Relaxed surfaces of Nb2ZrFe5 (R3m)

Miller indices refer to the conventional cell with roughly a = 9.9 Å, c = 12.1 Å. A slab's termination, or an adsorbate's site, needn't be the most stable one. Unless it was free, the lattice is the bulk crystal's, which may come from another functional.

A (21-31) slab (60 Fe, 24 Nb and 12 Zr atoms, net moment 124.2 μB), relaxed in r2SCAN with the first 35 atoms held:
96
Lattice="7.0319 0 0 0.0846 15.7487 0 0 0 27.4355" pbc="T T F"
Fe 5.285 0.81 11.735
Fe 3.554 4.752 11.72
Fe 1.829 8.676 11.719
Nb 0.079 12.614 11.724
Nb 1.002 5.97 12.036
Nb 4.431 13.903 12.152
Fe 1.801 3.163 12.512
Fe 3.568 7.114 12.499
Fe 5.315 11.012 12.521
Fe 0.113 15.031 12.526
Nb 2.641 0.396 12.896
Zr 6.194 8.337 12.856
Fe 0.036 1.596 13.294
Fe 5.287 5.515 13.267
Fe 3.583 9.476 13.304
Fe 1.884 13.44 13.32
Nb 4.357 2.686 13.656
Nb 1.03 10.641 13.779
Fe 5.285 0.033 14.074
Fe 0.034 3.916 14.065
Fe 1.856 7.939 14.078
Fe 3.596 11.835 14.093
Zr 2.746 5.117 14.463
Zr 6.222 13.029 14.538
Fe 1.801 2.384 14.859
Nb 0.051 6.322 14.864
Fe 5.342 10.267 14.875
Fe 3.611 14.209 14.859
Nb 1.058 15.427 15.176
Nb 4.403 7.611 15.291
Fe 3.54 0.822 15.639
Fe 5.287 4.72 15.66
Fe 0.084 8.74 15.666
Fe 1.858 12.62 15.651
Zr 6.166 2.045 15.996
Nb 0.942 7.118 7.848
Fe 2.159 4.688 7.889
Fe 5.568 12.503 7.899
Fe 0.128 0.777 7.951
Fe 3.547 8.61 8.005
Zr 2.863 1.87 8.226
Zr 6.218 9.804 8.213
Nb 0.062 3.234 8.399
Fe 5.301 7.039 8.635
Fe 3.554 11.009 8.582
Fe 1.83 14.978 8.672
Nb 1.009 12.23 9.023
Nb 4.36 4.461 9.186
Fe 1.8 9.45 9.326
Fe 5.345 1.677 9.424
Fe 0.046 5.508 9.396
Fe 3.606 13.38 9.375
Zr 6.151 14.665 9.648
Nb 2.697 6.718 9.833
Fe 5.289 11.758 10.11
Fe 3.55 0.048 10.166
Fe 1.788 3.933 10.156
Fe 0.048 7.881 10.17
Nb 4.422 9.023 10.521
Nb 0.969 1.225 10.587
Fe 7.082 10.202 10.894
Fe 1.891 14.253 10.937
Fe 3.543 2.388 10.958
Fe 5.336 6.347 10.975
Zr 2.759 11.404 11.345
Zr 6.2 3.564 11.384
Nb 2.717 9.868 15.982
Fe 3.535 3.173 16.411
Fe 1.879 7.162 16.444
Fe 0.094 11.055 16.43
Fe 5.362 14.993 16.446
Nb 0.983 4.345 16.846
Nb 4.423 12.149 16.778
Fe 1.768 1.596 17.198
Fe 3.56 5.55 17.158
Fe 5.362 9.502 17.216
Fe 7.099 13.369 17.239
Zr 2.735 14.546 17.633
Zr 6.218 6.729 17.68
Fe 3.597 7.923 18.035
Fe 1.875 11.778 17.965
Fe 5.284 3.966 18.068
Nb 7.022 0.013 18.173
Nb 1.068 9.125 18.197
Nb 4.376 1.359 18.3
Fe 1.782 6.325 18.739
Fe 3.63 10.266 18.707
Fe 5.207 14.11 18.717
Fe 0.031 2.482 18.767
Nb 2.542 3.609 18.998
Zr 6.267 11.484 19.101
Fe 3.631 12.541 19.446
Fe 2.099 1.018 19.531
Fe 0.036 4.779 19.491
Fe 5.457 8.625 19.453
Nb 4.157 5.747 19.602
